Relaxed structures from a DFT study of Sn on Ru's site at the prismatic ⟨a⟩ edge dislocation in Ru (P63/mmc)

They can include metastable forms and reference structures, such as a clean host or a free molecule. Learned potentials proposed many of the starting structures, and made any amorphous part.

The defect in the dipole's cell (Ru647Sn), relaxed in PBEsol with the first 422 atoms held:
648
Lattice="36.5623 0 0 1.2785 27.9945 0 0 0 8.4954" pbc="T T T"
Ru 33.139 1.44 0.001
Ru 16.396 1.511 0.001
Ru 13.59 1.647 0.001
Ru 35.95 1.571 0.001
Ru 2.203 1.706 0.001
Ru 5.069 1.844 0.001
Ru 10.767 1.772 0.001
Ru 7.897 1.909 0.001
Ru 20.654 3.629 0.001
Ru 28.887 3.576 0.001
Ru 17.89 3.741 0.001
Ru 31.65 3.666 0.001
Ru 34.426 3.784 0.001
Ru 0.657 3.914 0.001
Ru 15.121 3.865 0.001
Ru 12.313 3.998 0.001
Ru 3.474 4.056 0.001
Ru 9.509 4.143 0.001
Ru 6.395 4.243 0.001
Ru 22.066 5.915 0.001
Ru 24.777 5.869 0.001
Ru 27.488 5.876 0.001
Ru 30.207 5.932 0.001
Ru 19.352 6 0.001
Ru 32.933 6.026 0.001
Ru 16.627 6.112 0.001
Ru 35.669 6.143 0.001
Ru 13.882 6.231 0.001
Ru 1.887 6.271 0.001
Ru 4.671 6.44 0
Ru 8.126 6.424 0.002
Ru 11.076 6.373 0.001
Ru 23.445 8.224 0.001
Ru 26.122 8.202 0.002
Ru 28.802 8.229 0.001
Ru 20.774 8.295 0.001
Ru 31.477 8.304 0.001
Ru 18.115 8.397 0.001
Ru 34.137 8.417 0.001
Ru 15.479 8.521 0.001
Ru 36.764 8.554 0.001
Ru 2.775 8.739 0.001
Ru 12.884 8.674 0.001
Ru 5.314 8.927 0
Ru 10.343 8.872 0.001
Ru 7.816 8.973 0
Ru 24.787 10.545 0.002
Ru 27.44 10.544 0.001
Ru 22.142 10.601 0.001
Ru 30.089 10.6 0.002
Ru 19.509 10.702 0.001
Ru 32.725 10.705 0.001
Ru 16.89 10.828 0.001
Ru 35.343 10.842 0.001
Ru 1.378 11.002 0.001
Ru 14.286 10.968 0.001
Ru 11.699 11.111 0
Ru 3.963 11.15 0
Ru 9.12 11.232 0
Ru 6.54 11.268 0
Ru 18.256 13.143 0.001
Ru 33.964 13.14 0.001
Ru 15.657 13.281 0.001
Ru 36.562 13.297 0.001
Ru 2.6 13.446 0.001
Ru 13.059 13.422 0.001
Ru 10.453 13.534 0
Ru 5.211 13.555 0
Ru 7.834 13.588 0
Ru 17.01 15.596 0.001
Ru 35.2 15.591 0.001
Ru 1.245 15.732 0.001
Ru 14.404 15.726 0.001
Ru 3.868 15.844 0.001
Ru 11.784 15.834 0.001
Ru 6.508 15.903 0
Ru 9.151 15.898 0
Ru 15.769 18.034 0.001
Ru 36.43 18.025 0.001
Ru 2.503 18.141 0.001
Ru 13.133 18.141 0.001
Ru 5.159 18.216 0.001
Ru 7.822 18.243 0
Ru 10.483 18.217 0.001
Ru 1.092 20.422 0.001
Ru 14.523 20.439 0.001
Ru 3.776 20.514 0.001
Ru 11.845 20.524 0.001
Ru 6.469 20.566 0.001
Ru 9.158 20.57 0.001
Ru 2.343 22.786 0.001
Ru 13.249 22.813 0.001
Ru 5.077 22.868 0.001
Ru 7.804 22.904 0.001
Ru 10.526 22.884 0.001
Ru 37.432 25.022 0.001
Ru 3.651 25.136 0.001
Ru 14.694 25.067 0.001
Ru 6.417 25.216 0.001
Ru 9.171 25.229 0.001
Ru 11.925 25.176 0.001
Ru 35.924 27.229 0.001
Ru 16.175 27.292 0.001
Ru 2.173 27.36 0.001
Ru 13.38 27.418 0.001
Ru 4.981 27.483 0.001
Ru 10.567 27.534 0.001
Ru 7.786 27.562 0.001
Ru 14.957 0.839 2.125
Ru 34.579 0.771 2.125
Ru 0.827 0.902 2.125
Ru 3.659 1.037 2.125
Ru 12.157 0.965 2.125
Ru 6.496 1.134 2.125
Ru 9.307 1.102 2.125
Ru 19.245 2.928 2.125
Ru 30.288 2.863 2.125
Ru 16.472 3.05 2.125
Ru 33.07 2.978 2.125
Ru 35.86 3.106 2.125
Ru 2.108 3.243 2.125
Ru 13.678 3.187 2.125
Ru 10.872 3.315 2.124
Ru 4.968 3.399 2.125
Ru 7.934 3.515 2.124
Ru 23.413 5.112 2.125
Ru 26.134 5.093 2.125
Ru 28.861 5.13 2.125
Ru 20.689 5.183 2.125
Ru 31.595 5.213 2.125
Ru 17.957 5.288 2.125
Ru 34.339 5.323 2.125
Ru 0.541 5.446 2.125
Ru 15.217 5.404 2.125
Ru 12.43 5.527 2.125
Ru 3.346 5.568 2.125
Ru 6.318 5.638 2.125
Ru 9.603 5.611 2.124
Ru 24.779 7.427 2.125
Ru 27.469 7.432 2.125
Ru 22.092 7.472 2.125
Ru 30.161 7.484 2.125
Ru 19.414 7.556 2.125
Ru 32.845 7.577 2.125
Ru 16.748 7.666 2.125
Ru 35.508 7.695 2.125
Ru 1.57 7.84 2.125
Ru 14.112 7.795 2.125
Ru 4.108 8.04 2.125
Ru 6.596 8.019 2.122
Ru 11.534 7.96 2.124
Ru 9.025 8.075 2.125
Ru 23.453 9.779 2.125
Ru 26.115 9.755 2.125
Ru 28.778 9.782 2.125
Ru 20.803 9.855 2.125
Ru 31.433 9.858 2.125
Ru 18.169 9.961 2.125
Ru 34.069 9.974 2.125
Ru 15.552 10.085 2.125
Ru 36.681 10.11 2.125
Ru 12.957 10.219 2.124
Ru 2.706 10.267 2.124
Ru 5.28 10.43 2.124
Ru 10.38 10.374 2.124
Ru 7.823 10.495 2.124
Ru 19.533 12.269 2.125
Ru 32.691 12.267 2.125
Ru 16.926 12.399 2.125
Ru 35.298 12.409 2.125
Ru 14.328 12.541 2.125
Ru 1.331 12.571 2.125
Ru 3.927 12.704 2.124
Ru 11.735 12.678 2.124
Ru 6.529 12.803 2.124
Ru 9.135 12.777 2.124
Ru 15.679 14.852 2.125
Ru 36.534 14.86 2.125
Ru 2.579 14.997 2.124
Ru 13.073 14.981 2.124
Ru 5.198 15.096 2.124
Ru 7.83 15.126 2.124
Ru 10.457 15.081 2.124
Ru 1.212 17.295 2.125
Ru 14.427 17.294 2.125
Ru 3.847 17.399 2.124
Ru 11.796 17.395 2.124
Ru 6.497 17.454 2.124
Ru 9.149 17.451 2.124
Ru 2.46 19.695 2.125
Ru 13.163 19.7 2.124
Ru 5.136 19.769 2.124
Ru 7.815 19.795 2.124
Ru 10.493 19.772 2.124
Ru 1.005 21.973 2.125
Ru 14.585 21.995 2.125
Ru 3.73 22.066 2.125
Ru 6.45 22.121 2.124
Ru 9.16 22.127 2.124
Ru 11.872 22.081 2.124
Ru 2.289 24.333 2.125
Ru 5.052 24.422 2.124
Ru 10.537 24.442 2.125
Ru 13.284 24.367 2.125
Ru 7.796 24.463 2.124
Ru 14.748 26.611 2.125
Ru 37.363 26.559 2.125
Ru 3.606 26.682 2.125
Ru 11.949 26.733 2.125
Ru 6.4 26.777 2.125
Ru 9.174 26.795 2.124
Ru 33.139 1.44 4.249
Ru 16.396 1.511 4.249
Ru 13.59 1.647 4.249
Ru 35.95 1.571 4.249
Ru 2.203 1.706 4.249
Ru 5.069 1.844 4.248
Ru 10.767 1.772 4.249
Ru 7.897 1.909 4.248
Ru 20.654 3.629 4.249
Ru 28.887 3.576 4.249
Ru 17.89 3.741 4.249
Ru 31.65 3.666 4.249
Ru 34.426 3.784 4.249
Ru 0.657 3.914 4.249
Ru 15.121 3.864 4.249
Ru 12.313 3.998 4.249
Ru 3.474 4.056 4.248
Ru 9.509 4.143 4.249
Ru 6.395 4.243 4.249
Ru 22.066 5.915 4.249
Ru 24.777 5.869 4.249
Ru 27.488 5.876 4.249
Ru 30.207 5.932 4.249
Ru 19.352 6 4.249
Ru 32.933 6.026 4.249
Ru 16.627 6.112 4.249
Ru 35.669 6.143 4.249
Ru 13.882 6.231 4.248
Ru 1.887 6.271 4.248
Ru 4.671 6.439 4.248
Ru 8.126 6.424 4.25
Ru 11.076 6.373 4.249
Ru 23.445 8.224 4.249
Ru 26.122 8.202 4.249
Ru 28.802 8.229 4.249
Ru 20.774 8.295 4.249
Ru 31.477 8.304 4.249
Ru 18.115 8.397 4.249
Ru 34.137 8.417 4.249
Ru 15.479 8.521 4.249
Ru 36.764 8.554 4.249
Ru 2.775 8.739 4.248
Ru 12.884 8.674 4.248
Ru 5.314 8.927 4.248
Ru 10.343 8.872 4.249
Ru 7.816 8.973 4.247
Ru 24.787 10.545 4.249
Ru 27.44 10.544 4.249
Ru 22.142 10.601 4.249
Ru 30.089 10.6 4.249
Ru 19.509 10.702 4.249
Ru 32.725 10.705 4.249
Ru 16.89 10.828 4.249
Ru 35.343 10.842 4.249
Ru 1.378 11.002 4.248
Ru 14.286 10.968 4.249
Ru 11.699 11.111 4.248
Ru 3.963 11.15 4.248
Ru 9.12 11.232 4.248
Ru 6.54 11.268 4.248
Ru 18.256 13.143 4.249
Ru 33.964 13.14 4.249
Ru 15.657 13.281 4.249
Ru 36.562 13.297 4.249
Ru 2.6 13.446 4.248
Ru 13.059 13.422 4.248
Ru 10.453 13.534 4.248
Ru 5.211 13.555 4.248
Ru 7.834 13.588 4.248
Ru 17.01 15.596 4.249
Ru 35.2 15.591 4.249
Ru 1.245 15.732 4.248
Ru 14.404 15.726 4.248
Ru 3.868 15.844 4.248
Ru 11.784 15.834 4.248
Ru 6.508 15.903 4.248
Ru 9.151 15.898 4.248
Ru 15.769 18.034 4.249
Ru 36.43 18.025 4.249
Ru 2.503 18.141 4.248
Ru 13.133 18.141 4.248
Ru 5.159 18.216 4.248
Ru 7.822 18.243 4.248
Ru 10.483 18.217 4.248
Ru 1.092 20.422 4.249
Ru 14.523 20.439 4.248
Ru 3.776 20.514 4.248
Ru 11.845 20.524 4.248
Ru 6.469 20.566 4.248
Ru 9.158 20.57 4.248
Ru 2.343 22.786 4.249
Ru 13.249 22.813 4.248
Ru 5.077 22.868 4.248
Ru 7.804 22.904 4.248
Ru 10.526 22.884 4.248
Ru 37.432 25.022 4.249
Ru 3.651 25.136 4.249
Ru 14.694 25.067 4.249
Ru 6.417 25.216 4.248
Ru 9.171 25.229 4.248
Ru 11.925 25.176 4.248
Ru 35.924 27.229 4.249
Ru 16.175 27.292 4.249
Ru 2.173 27.36 4.249
Ru 13.38 27.418 4.249
Ru 4.981 27.483 4.249
Ru 10.567 27.534 4.248
Ru 7.786 27.562 4.248
Ru 14.957 0.839 6.372
Ru 34.579 0.771 6.373
Ru 0.827 0.902 6.372
Ru 3.659 1.037 6.372
Ru 12.157 0.965 6.373
Ru 6.496 1.134 6.372
Ru 9.307 1.102 6.372
Ru 19.245 2.928 6.373
Ru 30.288 2.863 6.373
Ru 16.472 3.05 6.373
Ru 33.07 2.978 6.373
Ru 35.86 3.106 6.372
Ru 2.108 3.243 6.372
Ru 13.678 3.187 6.373
Ru 10.872 3.315 6.372
Ru 4.968 3.399 6.372
Ru 7.934 3.515 6.372
Ru 23.413 5.112 6.373
Ru 26.134 5.093 6.373
Ru 28.861 5.13 6.373
Ru 20.689 5.183 6.373
Ru 31.595 5.213 6.373
Ru 17.957 5.288 6.373
Ru 34.339 5.323 6.372
Ru 0.541 5.446 6.372
Ru 15.217 5.404 6.373
Ru 12.43 5.527 6.373
Ru 3.346 5.568 6.373
Ru 6.318 5.638 6.373
Ru 9.602 5.611 6.372
Ru 24.779 7.427 6.373
Ru 27.469 7.432 6.373
Ru 22.092 7.472 6.373
Ru 30.161 7.484 6.373
Ru 19.414 7.556 6.373
Ru 32.845 7.577 6.372
Ru 16.748 7.666 6.373
Ru 35.508 7.695 6.373
Ru 1.57 7.84 6.373
Ru 14.112 7.795 6.372
Ru 4.108 8.04 6.372
Ru 6.596 8.019 6.37
Ru 11.534 7.96 6.372
Ru 9.025 8.075 6.372
Ru 23.453 9.779 6.373
Ru 26.115 9.755 6.373
Ru 28.778 9.782 6.373
Ru 20.803 9.855 6.373
Ru 31.433 9.858 6.373
Ru 18.169 9.961 6.373
Ru 34.069 9.974 6.373
Ru 15.552 10.085 6.372
Ru 36.681 10.11 6.372
Ru 12.957 10.219 6.372
Ru 2.706 10.267 6.372
Ru 5.28 10.43 6.371
Ru 10.38 10.374 6.372
Ru 7.823 10.495 6.371
Ru 19.533 12.269 6.373
Ru 32.691 12.267 6.373
Ru 16.926 12.399 6.372
Ru 35.298 12.409 6.372
Ru 14.328 12.541 6.372
Ru 1.331 12.571 6.372
Ru 3.927 12.704 6.372
Ru 11.735 12.678 6.372
Ru 6.529 12.803 6.371
Ru 9.135 12.777 6.371
Ru 15.679 14.852 6.372
Ru 36.534 14.86 6.372
Ru 2.579 14.997 6.372
Ru 13.073 14.981 6.372
Ru 5.198 15.096 6.371
Ru 7.83 15.126 6.372
Ru 10.457 15.081 6.371
Ru 1.212 17.295 6.372
Ru 14.427 17.294 6.372
Ru 3.847 17.399 6.372
Ru 11.796 17.395 6.372
Ru 6.497 17.454 6.372
Ru 9.149 17.451 6.372
Ru 2.46 19.695 6.372
Ru 13.163 19.7 6.372
Ru 5.136 19.769 6.372
Ru 7.815 19.795 6.372
Ru 10.493 19.772 6.372
Ru 1.005 21.973 6.372
Ru 14.585 21.995 6.372
Ru 3.73 22.066 6.372
Ru 6.45 22.121 6.372
Ru 9.16 22.127 6.372
Ru 11.872 22.081 6.372
Ru 2.289 24.333 6.372
Ru 5.052 24.422 6.372
Ru 10.537 24.442 6.372
Ru 13.284 24.367 6.372
Ru 7.796 24.463 6.372
Ru 14.748 26.611 6.372
Ru 37.363 26.559 6.372
Ru 3.606 26.682 6.372
Ru 11.949 26.733 6.372
Ru 6.4 26.777 6.372
Ru 9.174 26.795 6.372
Ru 21.999 1.245 0.001
Ru 24.768 1.184 0.002
Ru 27.537 1.209 0.001
Ru 30.338 1.321 0.002
Ru 19.191 1.385 0.001
Ru 23.403 3.546 0.001
Ru 26.14 3.527 0.001
Ru 23.478 12.914 0.002
Ru 26.106 12.873 0.002
Ru 28.738 12.906 0.001
Ru 20.863 13.014 0.001
Ru 31.355 13.005 0.001
Ru 24.799 15.22 0.001
Ru 27.404 15.203 0
Ru 22.198 15.319 0.001
Ru 30.008 15.303 0.001
Ru 32.602 15.431 0.001
Ru 19.607 15.45 0.001
Ru 26.103 17.501 0.002
Ru 31.231 17.736 0.002
Ru 20.968 17.766 0.002
Ru 18.379 17.906 0
Ru 33.817 17.887 0.001
Ru 22.374 20.034 0.007
Ru 27.325 19.973 0.039
Ru 29.834 19.966 0.001
Ru 19.806 20.199 0.005
Ru 32.375 20.168 0.001
Ru 17.179 20.327 0
Ru 34.999 20.302 0.001
Ru 24.183 22.311 0.037
Ru 27.879 22.26 0.04
Ru 30.677 22.435 0.003
Ru 21.445 22.47 0.005
Ru 18.69 22.591 0.001
Ru 33.444 22.556 0.001
Ru 15.97 22.709 0.001
Ru 36.176 22.678 0.002
Ru 26.051 24.37 0.004
Ru 29.037 24.629 0.014
Ru 23.03 24.687 0.008
Ru 20.24 24.814 -0.001
Ru 31.867 24.766 0
Ru 17.454 24.95 0.002
Ru 34.661 24.901 0.002
Ru 24.65 26.847 0.001
Ru 27.438 26.828 0
Ru 21.773 27.027 0
Ru 30.304 26.967 0.004
Ru 33.126 27.105 0.001
Ru 18.973 27.162 0.002
Ru 24.886 19.938 0.058
Ru 23.384 0.434 2.125
Ru 26.148 0.411 2.126
Ru 28.966 0.518 2.125
Ru 20.558 0.575 2.125
Ru 31.769 0.644 2.125
Ru 17.764 0.707 2.125
Ru 22.019 2.809 2.125
Ru 24.769 2.757 2.125
Ru 27.519 2.773 2.125
Ru 24.786 12.099 2.125
Ru 27.43 12.097 2.125
Ru 22.152 12.162 2.125
Ru 30.068 12.157 2.125
Ru 26.101 14.414 2.126
Ru 28.726 14.448 2.125
Ru 23.481 14.46 2.125
Ru 20.875 14.571 2.125
Ru 31.334 14.557 2.125
Ru 18.277 14.711 2.125
Ru 33.934 14.704 2.125
Ru 27.393 16.733 2.126
Ru 24.809 16.76 2.125
Ru 22.231 16.881 2.125
Ru 29.968 16.858 2.126
Ru 19.642 17.02 2.125
Ru 32.559 16.995 2.125
Ru 17.043 17.164 2.125
Ru 35.157 17.157 2.125
Ru 26.117 19.014 2.126
Ru 23.58 19.126 2.125
Ru 28.616 19.089 2.126
Ru 21.035 19.317 2.125
Ru 31.16 19.278 2.125
Ru 33.738 19.445 2.125
Ru 18.445 19.47 2.125
Ru 15.817 19.595 2.125
Ru 36.365 19.579 2.125
Ru 29.456 21.526 2.126
Ru 22.733 21.597 2.125
Ru 25.761 21.582 2.127
Ru 32.115 21.739 2.125
Ru 20.014 21.767 2.125
Ru 17.289 21.88 2.125
Ru 34.862 21.852 2.125
Ru 27.651 23.729 2.125
Ru 24.374 23.842 2.124
Ru 21.597 24.006 2.124
Ru 30.501 23.96 2.126
Ru 18.798 24.134 2.125
Ru 33.316 24.091 2.125
Ru 36.085 24.217 2.125
Ru 16.041 24.256 2.125
Ru 26.056 26.005 2.125
Ru 23.164 26.219 2.125
Ru 28.885 26.153 2.125
Ru 31.765 26.3 2.125
Ru 20.335 26.353 2.125
Ru 34.562 26.436 2.125
Ru 17.537 26.489 2.125
Ru 21.999 1.245 4.249
Ru 24.768 1.184 4.249
Ru 27.538 1.209 4.249
Ru 30.338 1.321 4.249
Ru 19.192 1.386 4.249
Ru 23.403 3.546 4.249
Ru 26.14 3.527 4.249
Ru 23.478 12.914 4.249
Ru 26.106 12.873 4.249
Ru 28.738 12.906 4.25
Ru 20.863 13.014 4.25
Ru 31.355 13.006 4.25
Ru 22.198 15.319 4.25
Ru 32.602 15.431 4.249
Ru 19.607 15.45 4.249
Ru 26.103 17.501 4.249
Ru 31.231 17.736 4.249
Ru 20.968 17.766 4.249
Ru 18.379 17.906 4.25
Ru 33.817 17.887 4.249
Ru 24.886 19.938 4.193
Ru 22.374 20.033 4.243
Ru 27.325 19.972 4.213
Ru 29.834 19.966 4.25
Ru 19.806 20.199 4.245
Ru 32.375 20.167 4.249
Ru 17.179 20.327 4.25
Ru 34.999 20.302 4.249
Ru 24.184 22.313 4.213
Ru 27.878 22.26 4.21
Ru 30.677 22.435 4.248
Ru 21.445 22.47 4.244
Ru 18.69 22.591 4.249
Ru 33.444 22.556 4.249
Ru 15.97 22.71 4.248
Ru 36.176 22.678 4.248
Ru 26.051 24.37 4.248
Ru 29.036 24.628 4.236
Ru 23.029 24.686 4.243
Ru 20.24 24.814 4.25
Ru 31.867 24.766 4.25
Ru 17.454 24.949 4.248
Ru 34.661 24.901 4.248
Ru 24.651 26.848 4.249
Ru 30.305 26.967 4.246
Ru 33.126 27.106 4.249
Ru 18.973 27.162 4.248
Ru 24.799 15.22 4.25
Ru 27.404 15.203 4.251
Ru 30.008 15.303 4.25
Ru 23.547 17.618 4.252
Ru 28.65 17.585 4.252
Ru 27.438 26.828 4.251
Ru 21.772 27.027 4.25
Ru 23.384 0.433 6.373
Ru 26.15 0.413 6.373
Ru 28.968 0.518 6.373
Ru 20.56 0.573 6.373
Ru 31.769 0.645 6.373
Ru 17.764 0.706 6.373
Ru 22.018 2.809 6.373
Ru 24.769 2.755 6.373
Ru 27.52 2.774 6.373
Ru 24.786 12.1 6.373
Ru 27.43 12.098 6.373
Ru 22.152 12.162 6.373
Ru 30.067 12.157 6.373
Ru 26.101 14.412 6.373
Ru 23.482 14.461 6.373
Ru 28.723 14.45 6.373
Ru 20.876 14.573 6.373
Ru 31.333 14.559 6.373
Ru 18.278 14.712 6.373
Ru 33.934 14.705 6.373
Ru 27.388 16.742 6.373
Ru 24.808 16.762 6.373
Ru 22.232 16.893 6.373
Ru 29.966 16.869 6.373
Ru 19.642 17.017 6.373
Ru 32.558 16.995 6.373
Ru 17.042 17.165 6.373
Ru 35.156 17.156 6.373
Ru 26.098 19.045 6.374
Ru 23.583 19.135 6.373
Ru 28.602 19.104 6.373
Ru 21.037 19.321 6.373
Ru 31.157 19.279 6.373
Ru 33.737 19.446 6.373
Ru 18.446 19.471 6.373
Ru 15.818 19.595 6.372
Ru 36.364 19.579 6.373
Ru 29.467 21.532 6.373
Ru 22.669 21.573 6.372
Sn 25.991 21.695 6.373
Ru 32.116 21.741 6.373
Ru 20.019 21.771 6.372
Ru 17.286 21.88 6.373
Ru 34.862 21.852 6.373
Ru 24.351 23.839 6.372
Ru 27.734 23.775 6.373
Ru 21.604 24.001 6.373
Ru 30.492 23.962 6.373
Ru 18.793 24.134 6.372
Ru 33.322 24.091 6.373
Ru 36.084 24.217 6.373
Ru 16.042 24.256 6.372
Ru 26.051 26.01 6.373
Ru 23.167 26.205 6.372
Ru 28.904 26.155 6.373
Ru 31.763 26.302 6.373
Ru 20.332 26.353 6.373
Ru 34.564 26.436 6.373
Ru 17.537 26.489 6.372
Ru 23.547 17.619 8.494
Ru 28.65 17.585 8.494
